Relaxed structures from a DFT study of an adlayer of NO on Ni/Si-terminated NiSi(010) (axes b < a < c)

They can include metastable forms and reference structures, such as a clean host or a free molecule. Learned potentials proposed many of the starting structures, and made any amorphous part.

A slab (N10Ni40O10Si40), relaxed in rev-vdW-DF2 with the first 32 atoms held:
100
Lattice="11.2008 0 0 -5.6004 10.3126 0 0 0 22.5" pbc="T T F"
Ni 1.742 0.04 6
Ni 7.342 0.04 6
Si -0.473 0.931 6
Si 5.128 0.931 6
Ni 1.058 2.618 6
Ni 6.659 2.618 6
Si 3.273 3.509 6
Si 8.873 3.509 6
Ni 1.742 5.196 6
Ni 7.343 5.196 6
Si -0.473 6.087 6
Si 5.128 6.087 6
Ni 1.058 7.774 6
Ni 6.659 7.774 6
Si -2.328 8.666 6
Si 3.273 8.666 6
Si 2.328 1.647 7.682
Si 7.928 1.647 7.682
Ni -1.058 2.538 7.682
Ni 4.542 2.538 7.682
Si 0.473 4.225 7.682
Si 6.073 4.225 7.682
Ni -1.742 5.117 7.682
Ni 3.858 5.117 7.682
Si -3.273 6.803 7.682
Si 2.328 6.803 7.682
Ni -1.058 7.695 7.682
Ni 4.542 7.695 7.682
Si 0.473 9.382 7.682
Si 6.073 9.382 7.682
Ni -1.742 10.273 7.682
Ni 3.858 10.273 7.682
Si 5.176 0.936 9.298
Si 3.2 3.492 9.268
Si -0.447 6.112 9.296
Si 5.21 6.105 9.293
Si -2.36 8.663 9.321
Ni 1.703 0.049 9.395
Ni 7.365 0.06 9.369
Si 10.688 0.941 9.385
Ni 1.018 2.635 9.39
Ni 6.689 2.636 9.39
Si 8.9 3.468 9.377
Ni 1.717 5.205 9.396
Ni 7.38 5.192 9.367
Ni 1.066 7.803 9.35
Ni 6.664 7.81 9.396
Si 3.329 8.695 9.395
Ni 4.466 2.536 10.856
Ni -1.683 5.119 10.908
Ni 3.941 5.086 10.877
Si 2.395 6.843 10.937
Ni -1.736 10.263 10.908
Si 2.293 1.642 11.04
Si -3.271 6.773 11.045
Ni -1.059 7.713 11.04
Si 0.464 9.443 10.996
Ni 3.876 10.259 11.042
Si 7.919 1.741 11.137
Si 6.172 4.088 11.092
Ni 4.599 7.625 11.129
Si 6.04 9.407 11.119
Ni -1.047 2.519 11.158
Si 0.493 4.217 11.158
Si 3.18 3.595 12.451
Si -0.345 6.121 12.544
Ni 7.335 0.075 12.601
Ni 7.425 5.184 12.61
Si 5.315 5.932 12.583
Ni 1.065 7.872 12.649
Si -2.391 8.638 12.612
Ni 1.756 0.12 12.67
Ni 1.902 5.414 12.653
Si 5.124 0.608 12.837
N 5.156 2.354 12.77
Ni 1.172 2.66 12.803
Ni 6.696 7.812 12.789
Si 10.676 0.96 12.936
Si 9.168 3.367 13.047
Si 3.324 7.829 13.048
Ni 7.026 2.651 13.227
N 3.588 10.252 13.174
N 3.636 0.089 13.72
O 4.223 3.029 13.658
N -2.282 4.952 13.723
N 3.17 6.281 13.876
O -1.191 5.869 13.974
O 3.859 9.08 14.028
O 4.519 5.737 14.068
O -1.714 8.968 14.125
N -1.167 2.235 14.204
N 0.898 8.349 14.303
N 6.637 7.972 14.497
N 1.391 2.878 14.593
N 7.226 2.755 14.913
O -0.733 2.514 15.344
O 2.196 2.894 15.426
O 1.135 8.518 15.423
O -4.22 8.046 15.594
O 7.621 2.981 15.972

A slab (N10Ni40O10Si40), relaxed in rev-vdW-DF2 with the first 32 atoms held:
100
Lattice="11.2008 0 0 -5.6004 10.3126 0 0 0 22.5" pbc="T T F"
Ni 1.742 0.04 6
Ni 7.342 0.04 6
Si -0.473 0.931 6
Si 5.128 0.931 6
Ni 1.058 2.618 6
Ni 6.659 2.618 6
Si 3.273 3.509 6
Si 8.873 3.509 6
Ni 1.742 5.196 6
Ni 7.343 5.196 6
Si -0.473 6.087 6
Si 5.128 6.087 6
Ni 1.058 7.774 6
Ni 6.659 7.774 6
Si -2.328 8.666 6
Si 3.273 8.666 6
Si 2.328 1.647 7.682
Si 7.928 1.647 7.682
Ni -1.058 2.538 7.682
Ni 4.542 2.538 7.682
Si 0.473 4.225 7.682
Si 6.073 4.225 7.682
Ni -1.742 5.117 7.682
Ni 3.858 5.117 7.682
Si -3.273 6.803 7.682
Si 2.328 6.803 7.682
Ni -1.058 7.695 7.682
Ni 4.542 7.695 7.682
Si 0.473 9.382 7.682
Si 6.073 9.382 7.682
Ni -1.742 10.273 7.682
Ni 3.858 10.273 7.682
Si 5.151 0.938 9.322
Si 3.22 3.493 9.282
Si -0.414 6.113 9.273
Si 5.187 6.114 9.316
Ni 1.077 7.811 9.346
Si -2.356 8.661 9.322
Ni 7.365 0.05 9.367
Ni 1.704 0.052 9.38
Si -0.497 0.948 9.358
Ni 1.024 2.636 9.391
Ni 6.667 2.631 9.404
Si 8.883 3.44 9.373
Ni 1.745 5.211 9.386
Ni 7.365 5.189 9.375
Ni 6.661 7.816 9.419
Si 3.338 8.689 9.396
Ni 4.436 2.545 10.915
Ni -1.676 5.09 10.867
Ni 3.916 5.104 10.917
Ni -1.749 10.257 10.927
Si -3.245 6.755 11.032
Si 2.389 6.873 10.957
Ni -1.041 7.685 11.02
Si 0.453 9.442 11.002
Ni 3.911 10.276 11.015
Si 2.268 1.64 11.053
Si 7.853 1.662 11.12
Si 6.122 4.114 11.085
Si 0.514 4.232 11.125
Ni -1.051 2.491 11.191
Ni 4.585 7.676 11.19
Si -5.105 9.431 11.166
Si 3.104 3.586 12.499
Si -0.36 6.085 12.532
Ni 7.273 0.069 12.645
Ni 7.399 5.196 12.612
Si 5.275 5.943 12.617
Si -2.34 8.585 12.609
Ni 1.986 0.121 12.718
Si 8.974 3.569 12.727
Ni 1.897 5.456 12.67
Ni 1.03 7.873 12.675
N 5.108 2.361 12.842
Ni 1.014 2.64 12.797
Ni 6.745 7.718 12.771
Si 5.073 0.613 12.852
Si 10.455 0.878 12.885
Si 3.289 7.914 13.105
Ni 7 2.629 13.261
N 8.986 0.063 13.475
O 4.126 3.007 13.716
N 3.702 0.071 13.87
N -2.276 4.889 13.877
N 3.142 6.334 13.895
N 0.591 0.333 13.972
O -1.19 5.82 13.977
O 4.474 5.764 14.098
O -1.694 8.922 14.136
O 3.737 9.142 14.179
N 0.825 8.255 14.346
N 1.015 2.899 14.531
N 6.758 7.713 14.501
N 7.452 2.513 14.886
O 0.674 0.182 15.188
O 7.082 7.348 15.543
O 1.045 8.427 15.467
O 1.352 2.578 15.59
O 8.108 2.419 15.832

A slab (N12Ni40O12Si40), relaxed in rev-vdW-DF2 with the first 32 atoms held:
104
Lattice="11.2008 0 0 -5.6004 10.3126 0 0 0 22.5" pbc="T T F"
Ni 1.742 0.04 6
Ni 7.342 0.04 6
Si -0.473 0.931 6
Si 5.128 0.931 6
Ni 1.058 2.618 6
Ni 6.659 2.618 6
Si 3.273 3.509 6
Si 8.873 3.509 6
Ni 1.742 5.196 6
Ni 7.343 5.196 6
Si -0.473 6.087 6
Si 5.128 6.087 6
Ni 1.058 7.774 6
Ni 6.659 7.774 6
Si -2.328 8.666 6
Si 3.273 8.666 6
Si 2.328 1.647 7.682
Si 7.928 1.647 7.682
Ni -1.058 2.538 7.682
Ni 4.542 2.538 7.682
Si 0.473 4.225 7.682
Si 6.073 4.225 7.682
Ni -1.742 5.117 7.682
Ni 3.858 5.117 7.682
Si -3.273 6.803 7.682
Si 2.328 6.803 7.682
Ni -1.058 7.695 7.682
Ni 4.542 7.695 7.682
Si 0.473 9.382 7.682
Si 6.073 9.382 7.682
Ni -1.742 10.273 7.682
Ni 3.858 10.273 7.682
Si 5.168 0.938 9.306
Si 3.201 3.487 9.27
Si -0.422 6.11 9.276
Si 5.21 6.109 9.294
Si -2.363 8.659 9.304
Ni 1.702 0.052 9.358
Ni 7.365 0.071 9.403
Si 10.662 0.938 9.42
Ni 1.002 2.626 9.38
Ni 6.679 2.624 9.385
Si 8.907 3.432 9.405
Ni 1.732 5.21 9.387
Ni 7.382 5.178 9.366
Ni 1.08 7.824 9.351
Ni 6.661 7.823 9.405
Si 3.354 8.733 9.41
Ni 4.444 2.546 10.885
Ni -1.675 5.106 10.877
Ni 3.932 5.094 10.877
Si 2.413 6.865 10.917
Ni -1.762 10.258 10.886
Si 2.262 1.634 11.026
Si -3.236 6.78 11
Ni -1.025 7.709 10.995
Si 6.166 4.095 11.08
Si 0.486 4.213 11.125
Ni 4.609 7.649 11.145
Si -5.101 9.436 11.137
Si 0.462 9.49 11.051
Ni 3.923 10.247 11.143
Si 7.869 1.714 11.171
Ni -1.08 2.499 11.269
Si 3.141 3.585 12.459
Si -0.345 6.114 12.492
Ni 7.439 5.234 12.569
Ni 1.904 5.423 12.619
Si 5.313 5.929 12.567
Ni 1.064 7.871 12.631
Si -2.34 8.578 12.597
Ni 1.963 0.102 12.694
Ni 1.089 2.649 12.747
Ni 6.736 7.741 12.746
Si 4.919 0.621 12.804
N 5.079 2.35 12.833
Ni 7.209 0.144 12.867
Si 10.332 1.104 13.148
Si 9.128 3.508 13.108
Si 3.315 7.796 13.06
Ni 6.97 2.81 13.151
N 3.473 10.185 13.194
O 4.103 3.007 13.715
N -2.313 5.099 13.769
N 3.638 0.073 13.903
N 0.593 0.363 13.95
O -1.205 6.003 13.94
N 3.179 6.24 13.869
O 4.528 5.692 14.049
O -1.673 8.918 14.112
O 3.775 9.059 14.072
N 0.827 7.992 14.348
N 9.816 2.349 14.39
N 1.093 2.967 14.483
N 6.738 7.737 14.479
N 6.856 0.426 14.726
N 6.96 3.069 14.878
O 0.719 0.228 15.166
O 7.071 7.347 15.509
O 1.082 7.91 15.47
O 7.519 0.139 15.643
O 9.689 2.235 15.63
O 1.256 2.673 15.589
O 7.446 3.212 15.913

A slab (N12Ni40O12Si40), relaxed in rev-vdW-DF2 with the first 32 atoms held:
104
Lattice="11.2008 0 0 -5.6004 10.3126 0 0 0 22.5" pbc="T T F"
Ni 1.742 0.04 6
Ni 7.342 0.04 6
Si -0.473 0.931 6
Si 5.128 0.931 6
Ni 1.058 2.618 6
Ni 6.659 2.618 6
Si 3.273 3.509 6
Si 8.873 3.509 6
Ni 1.742 5.196 6
Ni 7.343 5.196 6
Si -0.473 6.087 6
Si 5.128 6.087 6
Ni 1.058 7.774 6
Ni 6.659 7.774 6
Si -2.328 8.666 6
Si 3.273 8.666 6
Si 2.328 1.647 7.682
Si 7.928 1.647 7.682
Ni -1.058 2.538 7.682
Ni 4.542 2.538 7.682
Si 0.473 4.225 7.682
Si 6.073 4.225 7.682
Ni -1.742 5.117 7.682
Ni 3.858 5.117 7.682
Si -3.273 6.803 7.682
Si 2.328 6.803 7.682
Ni -1.058 7.695 7.682
Ni 4.542 7.695 7.682
Si 0.473 9.382 7.682
Si 6.073 9.382 7.682
Ni -1.742 10.273 7.682
Ni 3.858 10.273 7.682
Si 5.161 0.949 9.311
Si 3.212 3.48 9.282
Si -0.421 6.107 9.279
Si 5.206 6.104 9.299
Si -2.364 8.662 9.303
Ni 1.704 0.053 9.36
Ni 7.357 0.077 9.408
Si 10.667 0.934 9.419
Ni 1.012 2.623 9.377
Ni 6.672 2.627 9.358
Si 8.905 3.433 9.401
Ni 1.735 5.205 9.388
Ni 7.377 5.174 9.367
Ni 1.079 7.824 9.35
Ni 6.656 7.822 9.399
Si 3.35 8.742 9.414
Ni 4.442 2.546 10.923
Ni -1.68 5.102 10.887
Ni 3.931 5.084 10.887
Si 2.414 6.858 10.91
Ni -1.759 10.266 10.891
Si 2.256 1.637 11.038
Si -3.236 6.788 10.988
Ni -1.027 7.713 10.99
Si 6.187 4.073 11.098
Si 0.488 4.212 11.122
Ni 4.606 7.647 11.139
Si -5.112 9.439 11.135
Si 0.461 9.491 11.052
Ni 3.921 10.25 11.145
Si 7.876 1.705 11.152
Ni -1.054 2.495 11.235
Si 3.132 3.581 12.491
Si -0.347 6.119 12.488
Ni 7.434 5.263 12.568
Ni 1.901 5.425 12.62
Si 5.31 5.932 12.56
Ni 1.063 7.869 12.622
Si -2.338 8.584 12.597
Ni 1.944 0.096 12.683
Ni 6.736 7.748 12.738
Si 4.925 0.648 12.809
Ni 1.073 2.651 12.755
Ni 7.202 0.117 12.879
N 5.072 2.374 12.908
Si 9.122 3.545 13.024
Ni 6.951 2.825 13.053
Si 3.312 7.8 13.051
Si 10.274 1.164 13.21
N 3.475 10.188 13.185
N -2.309 5.121 13.732
O 4.072 3.017 13.77
N 3.631 0.075 13.883
N 0.569 0.399 13.929
O -1.222 6.034 13.932
N 3.181 6.243 13.863
O 4.531 5.704 14.047
O -1.669 8.927 14.109
O 3.785 9.06 14.059
N 9.662 2.424 14.354
N 0.804 7.899 14.35
N 1.085 2.968 14.494
N 6.733 7.762 14.47
N 6.82 0.211 14.721
N 7.024 2.904 14.852
O 0.719 0.256 15.145
O 9.004 2.329 15.453
O 7.074 7.402 15.508
O 1.085 7.749 15.459
O 1.377 2.639 15.562
O 1.856 10.222 15.645
O 6.38 3.273 15.738

A slab (N12Ni40O12Si40), relaxed in rev-vdW-DF2 with the first 32 atoms held:
104
Lattice="11.2008 0 0 -5.6004 10.3126 0 0 0 22.5" pbc="T T F"
Ni 1.742 0.04 6
Ni 7.342 0.04 6
Si -0.473 0.931 6
Si 5.128 0.931 6
Ni 1.058 2.618 6
Ni 6.659 2.618 6
Si 3.273 3.509 6
Si 8.873 3.509 6
Ni 1.742 5.196 6
Ni 7.343 5.196 6
Si -0.473 6.087 6
Si 5.128 6.087 6
Ni 1.058 7.774 6
Ni 6.659 7.774 6
Si -2.328 8.666 6
Si 3.273 8.666 6
Si 2.328 1.647 7.682
Si 7.928 1.647 7.682
Ni -1.058 2.538 7.682
Ni 4.542 2.538 7.682
Si 0.473 4.225 7.682
Si 6.073 4.225 7.682
Ni -1.742 5.117 7.682
Ni 3.858 5.117 7.682
Si -3.273 6.803 7.682
Si 2.328 6.803 7.682
Ni -1.058 7.695 7.682
Ni 4.542 7.695 7.682
Si 0.473 9.382 7.682
Si 6.073 9.382 7.682
Ni -1.742 10.273 7.682
Ni 3.858 10.273 7.682
Si 5.147 0.939 9.331
Si 3.206 3.477 9.28
Si -0.427 6.108 9.284
Si 5.203 6.103 9.299
Ni 1.075 7.82 9.346
Si -2.345 8.68 9.329
Ni 1.712 0.053 9.36
Ni 7.357 0.071 9.384
Si 10.674 0.936 9.412
Ni 1.019 2.62 9.389
Ni 6.672 2.623 9.356
Si 8.909 3.442 9.401
Ni 1.73 5.203 9.387
Ni 7.377 5.179 9.368
Ni 6.658 7.819 9.387
Si 3.341 8.733 9.406
Ni 4.447 2.561 10.905
Ni -1.678 5.109 10.901
Ni 3.921 5.083 10.885
Si 2.391 6.85 10.923
Si -3.236 6.798 10.989
Ni -1.009 7.708 11.01
Si 0.487 9.485 11.043
Ni -1.756 10.275 10.984
Si 2.255 1.614 11.074
Si 7.9 1.709 11.128
Si 6.183 4.076 11.086
Si 0.491 4.218 11.129
Ni 4.583 7.637 11.125
Si -5.116 9.43 11.129
Ni 3.914 10.241 11.118
Ni -1.042 2.501 11.231
Si 3.147 3.572 12.492
Si -0.354 6.118 12.518
Ni 7.428 5.258 12.561
Ni 1.891 5.422 12.638
Si 5.295 5.92 12.555
Si -2.369 8.601 12.559
Ni 1.865 0.096 12.734
Ni 6.705 7.724 12.715
Ni 1.038 7.889 12.672
Ni 7.31 0.115 12.794
Si 5.014 0.591 12.827
Ni 1.088 2.661 12.774
N 5.082 2.332 12.879
Ni 6.944 2.817 13.043
Si 9.112 3.551 13.009
Si 3.297 7.8 13.054
Si 10.314 1.187 13.203
N 3.557 10.182 13.158
N -2.323 5.117 13.739
O 4.095 2.972 13.753
N 3.171 6.247 13.87
N 0.552 0.403 14.005
O 4.517 5.69 14.043
O -1.23 6.02 13.96
O 3.845 9.057 14.034
N -2.381 9.495 14.063
N 9.677 2.436 14.35
O -1.185 10.281 14.271
N 6.689 7.73 14.448
N 0.769 7.959 14.386
N 1.059 2.997 14.505
N 6.989 0.29 14.677
N 6.97 2.973 14.825
O 0.663 0.266 15.22
O 9.085 2.356 15.473
O 6.904 7.292 15.488
O 1.017 7.849 15.509
O 1.303 2.731 15.602
O 2.019 10.258 15.586
O 6.326 3.397 15.684

A slab (N16Ni40O16Si40), relaxed in rev-vdW-DF2 with the first 32 atoms held:
112
Lattice="11.2008 0 0 -5.6004 10.3126 0 0 0 22.5" pbc="T T F"
Ni 1.742 0.04 6
Ni 7.342 0.04 6
Si -0.473 0.931 6
Si 5.128 0.931 6
Ni 1.058 2.618 6
Ni 6.659 2.618 6
Si 3.273 3.509 6
Si 8.873 3.509 6
Ni 1.742 5.196 6
Ni 7.343 5.196 6
Si -0.473 6.087 6
Si 5.128 6.087 6
Ni 1.058 7.774 6
Ni 6.659 7.774 6
Si -2.328 8.666 6
Si 3.273 8.666 6
Si 2.328 1.647 7.682
Si 7.928 1.647 7.682
Ni -1.058 2.538 7.682
Ni 4.542 2.538 7.682
Si 0.473 4.225 7.682
Si 6.073 4.225 7.682
Ni -1.742 5.117 7.682
Ni 3.858 5.117 7.682
Si -3.273 6.803 7.682
Si 2.328 6.803 7.682
Ni -1.058 7.695 7.682
Ni 4.542 7.695 7.682
Si 0.473 9.382 7.682
Si 6.073 9.382 7.682
Ni -1.742 10.273 7.682
Ni 3.858 10.273 7.682
Ni 1.762 0.049 9.321
Ni 7.362 0.049 9.322
Ni 1.048 7.766 9.35
Ni 6.649 7.765 9.35
Si -0.479 0.938 9.363
Si 5.121 0.938 9.364
Ni 1.056 2.639 9.359
Ni 6.656 2.639 9.359
Si 3.269 3.515 9.364
Si 8.869 3.515 9.363
Ni 1.751 5.213 9.354
Ni 7.351 5.213 9.354
Si -0.489 6.113 9.366
Si 5.111 6.113 9.366
Si -2.318 8.663 9.412
Si 3.283 8.663 9.412
Si 0.394 9.361 10.865
Si 5.995 9.361 10.864
Si 2.31 1.633 11.041
Si 7.911 1.633 11.041
Ni -1.007 2.53 11.009
Ni 4.594 2.53 11.01
Si 0.486 4.266 11.055
Si 6.086 4.266 11.055
Ni -1.705 5.14 11.064
Ni 3.895 5.141 11.066
Si -3.319 6.802 11.059
Si 2.281 6.802 11.06
Ni -1.721 10.264 11.091
Ni 3.881 10.264 11.09
Ni -1.111 7.662 11.167
Ni 4.489 7.663 11.167
N -4.358 9.467 12.339
N 1.241 9.469 12.34
Si 3.204 3.524 12.526
Si 8.806 3.523 12.526
Ni 1.043 2.677 12.758
Ni 6.643 2.676 12.758
Ni 1.757 5.202 12.758
Ni 7.359 5.202 12.757
Ni 1.164 7.707 12.825
Ni 6.764 7.706 12.825
Si -1.002 6.265 13.036
Si 4.596 6.265 13.037
Ni 2.231 0.424 13.112
Ni 7.833 0.425 13.111
Si 4.733 1.393 13.1
Si 10.336 1.393 13.098
Si -1.465 9.089 13.222
Si 4.134 9.089 13.22
N 3.843 2.69 13.983
N 9.447 2.69 13.983
N 0.338 5.427 13.986
N 5.941 5.431 13.985
N -2.463 5.694 14.043
N 3.135 5.695 14.044
O 4.839 0.051 14.086
O 10.441 0.051 14.084
N -0.508 7.747 14.137
N 5.091 7.748 14.137
N -3.022 8.211 14.079
N 2.578 8.212 14.08
N 1.086 2.783 14.579
N 6.68 2.784 14.576
N 2.153 0.634 14.87
N 7.76 0.639 14.87
O 3.273 2.71 15.13
O 8.877 2.706 15.129
O 0.381 5.451 15.198
O 5.985 5.454 15.198
O -2.514 5.627 15.253
O 3.084 5.629 15.255
O -3.115 8.076 15.27
O 2.484 8.08 15.271
O -0.368 7.742 15.38
O 5.233 7.744 15.38
O 0.542 2.896 15.594
O 6.141 2.895 15.593
O 1.617 0.262 15.823
O 7.226 0.267 15.824

A slab (N16Ni40O16Si40), relaxed in rev-vdW-DF2 with the first 32 atoms held:
112
Lattice="11.2008 0 0 -5.6004 10.3126 0 0 0 22.5" pbc="T T F"
Ni 1.742 0.04 6
Ni 7.342 0.04 6
Si -0.473 0.931 6
Si 5.128 0.931 6
Ni 1.058 2.618 6
Ni 6.659 2.618 6
Si 3.273 3.509 6
Si 8.873 3.509 6
Ni 1.742 5.196 6
Ni 7.343 5.196 6
Si -0.473 6.087 6
Si 5.128 6.087 6
Ni 1.058 7.774 6
Ni 6.659 7.774 6
Si -2.328 8.666 6
Si 3.273 8.666 6
Si 2.328 1.647 7.682
Si 7.928 1.647 7.682
Ni -1.058 2.538 7.682
Ni 4.542 2.538 7.682
Si 0.473 4.225 7.682
Si 6.073 4.225 7.682
Ni -1.742 5.117 7.682
Ni 3.858 5.117 7.682
Si -3.273 6.803 7.682
Si 2.328 6.803 7.682
Ni -1.058 7.695 7.682
Ni 4.542 7.695 7.682
Si 0.473 9.382 7.682
Si 6.073 9.382 7.682
Ni -1.742 10.273 7.682
Ni 3.858 10.273 7.682
Si 3.24 3.506 9.317
Si 8.84 3.506 9.317
Si -0.454 6.115 9.327
Si 5.147 6.114 9.327
Ni 1.741 0.043 9.39
Ni 7.341 0.043 9.39
Si -0.472 0.891 9.361
Si 5.129 0.891 9.361
Ni 1.05 2.616 9.353
Ni 6.651 2.616 9.353
Ni 1.756 5.219 9.374
Ni 7.357 5.219 9.374
Ni 1.041 7.806 9.368
Ni 6.642 7.806 9.368
Si -2.315 8.672 9.367
Si 3.285 8.672 9.367
Ni -1.041 2.526 10.933
Ni 4.559 2.526 10.933
Si 0.474 4.226 11.025
Si 6.074 4.226 11.025
Ni -1.68 5.101 10.967
Ni 3.92 5.101 10.966
Si -3.267 6.863 11.018
Si 2.334 6.863 11.017
Si 2.313 1.656 11.061
Si 7.913 1.656 11.061
Ni -1.109 7.667 11.096
Ni 4.492 7.667 11.095
Si 0.458 9.394 11.076
Si 6.058 9.394 11.076
Ni -1.76 10.256 11.102
Ni 3.84 10.256 11.102
Ni 1.911 5.211 12.519
Ni 7.511 5.211 12.519
Si 3.328 3.457 12.648
Si 8.929 3.457 12.648
Ni 0.92 7.749 12.619
Ni 6.52 7.75 12.618
Ni 1.652 0.112 12.759
Ni 7.253 0.111 12.76
Si 5.013 1.057 12.79
Si 10.615 1.057 12.79
Ni 1.081 2.67 12.757
Ni 6.682 2.67 12.758
Si -0.859 6.013 12.952
Si 4.741 6.013 12.951
Si -1.812 8.708 13.026
Si 3.789 8.709 13.025
N 3.989 2.213 13.872
N 9.591 2.214 13.872
N -1.938 4.852 13.916
N 3.664 4.852 13.916
N 0.717 5.61 13.871
N 6.317 5.609 13.871
N -3.385 8.116 13.894
N 2.216 8.116 13.894
N -0.996 10.026 14.027
N 4.605 10.026 14.027
N -0.968 7.449 14.103
N 4.633 7.449 14.102
N 1.765 0.287 14.508
N 7.365 0.288 14.51
N 0.871 2.869 14.493
N 6.472 2.868 14.493
O 3.756 2.211 15.088
O 9.358 2.211 15.088
O 0.873 5.676 15.073
O 6.472 5.675 15.072
O -3.497 7.937 15.094
O 2.105 7.937 15.095
O -2.09 4.785 15.156
O 3.513 4.785 15.156
O -0.902 7.428 15.341
O 4.699 7.427 15.34
O -1.099 10.121 15.259
O 4.502 10.121 15.259
O 1.405 0.12 15.592
O 7.004 0.12 15.593
O 0.513 2.814 15.587
O 6.113 2.814 15.588

A slab (N16Ni40O16Si40), relaxed in rev-vdW-DF2 with the first 32 atoms held:
112
Lattice="11.2008 0 0 -5.6004 10.3126 0 0 0 22.5" pbc="T T F"
Ni 1.742 0.04 6
Ni 7.342 0.04 6
Si -0.473 0.931 6
Si 5.128 0.931 6
Ni 1.058 2.618 6
Ni 6.659 2.618 6
Si 3.273 3.509 6
Si 8.873 3.509 6
Ni 1.742 5.196 6
Ni 7.343 5.196 6
Si -0.473 6.087 6
Si 5.128 6.087 6
Ni 1.058 7.774 6
Ni 6.659 7.774 6
Si -2.328 8.666 6
Si 3.273 8.666 6
Si 2.328 1.647 7.682
Si 7.928 1.647 7.682
Ni -1.058 2.538 7.682
Ni 4.542 2.538 7.682
Si 0.473 4.225 7.682
Si 6.073 4.225 7.682
Ni -1.742 5.117 7.682
Ni 3.858 5.117 7.682
Si -3.273 6.803 7.682
Si 2.328 6.803 7.682
Ni -1.058 7.695 7.682
Ni 4.542 7.695 7.682
Si 0.473 9.382 7.682
Si 6.073 9.382 7.682
Ni -1.742 10.273 7.682
Ni 3.858 10.273 7.682
Si -0.432 0.92 9.314
Si 3.241 3.501 9.316
Si 8.839 3.498 9.314
Si -0.457 6.111 9.342
Si 5.156 6.098 9.318
Si 3.248 8.675 9.324
Ni 1.76 0.041 9.372
Ni 7.33 0.048 9.391
Si 5.134 0.88 9.364
Ni 1.066 2.626 9.384
Ni 6.649 2.614 9.355
Ni 1.752 5.215 9.389
Ni 7.36 5.203 9.366
Ni 1.027 7.818 9.358
Ni 6.654 7.802 9.392
Si -2.296 8.651 9.377
Ni -1.052 2.528 10.936
Ni 4.556 2.516 10.925
Ni 3.892 5.107 10.948
Si 0.46 4.229 11.047
Si 6.035 4.232 11.012
Ni -1.692 5.079 10.98
Si -3.218 6.824 10.982
Si 2.321 6.9 10.998
Ni 4.495 7.701 10.997
Ni 3.866 10.306 10.981
Si 2.306 1.596 11.099
Si 7.897 1.643 11.057
Si 0.492 9.349 11.149
Si 6.066 9.434 11.057
Ni -1.762 10.223 11.068
Ni -1.073 7.652 11.168
Ni 1.897 5.254 12.449
Ni 7.442 5.218 12.484
Ni 6.489 7.655 12.47
Si 10.649 0.936 12.741
Ni 6.638 2.642 12.732
Si 3.284 3.43 12.665
Si 8.868 3.398 12.653
Ni 1.686 0.078 12.846
Ni 7.406 0.062 12.774
Si 4.967 0.976 12.79
Ni 1.014 2.641 12.754
Ni 1.161 7.788 12.841
Si 3.426 8.755 12.77
Si 4.489 6.044 12.904
Si -1.066 5.996 13
Si -1.91 8.738 13.053
N 3.872 2.087 13.748
N 0.613 5.749 13.677
N 6.168 5.994 13.653
N 9.594 2.071 13.848
N -3.671 8.454 13.812
N 4.548 9.815 13.897
N -0.891 9.896 13.946
N -1.969 4.704 13.95
N 3.79 4.697 13.957
N 3.748 7.35 13.975
N -1.564 7.29 14.194
N 6.379 3.032 14.386
N 7.509 0.232 14.543
N 0.874 3.016 14.514
N 1.946 0.633 14.653
N 0.959 8.19 14.679
O 3.449 1.902 14.928
O 0.776 5.478 14.884
O 6.315 6.016 14.89
O -3.884 8.276 15.004
O 9.546 2.116 15.078
O -0.35 9.716 15.089
O 4.623 9.805 15.125
O -2.138 4.624 15.187
O 3.686 4.666 15.194
O 3.835 7.363 15.204
O -1.823 7.173 15.394
O 6.187 3.237 15.5
O 7.967 0.242 15.602
O 0.468 2.807 15.573
O 1.459 0.348 15.661
O 1.368 7.746 15.661
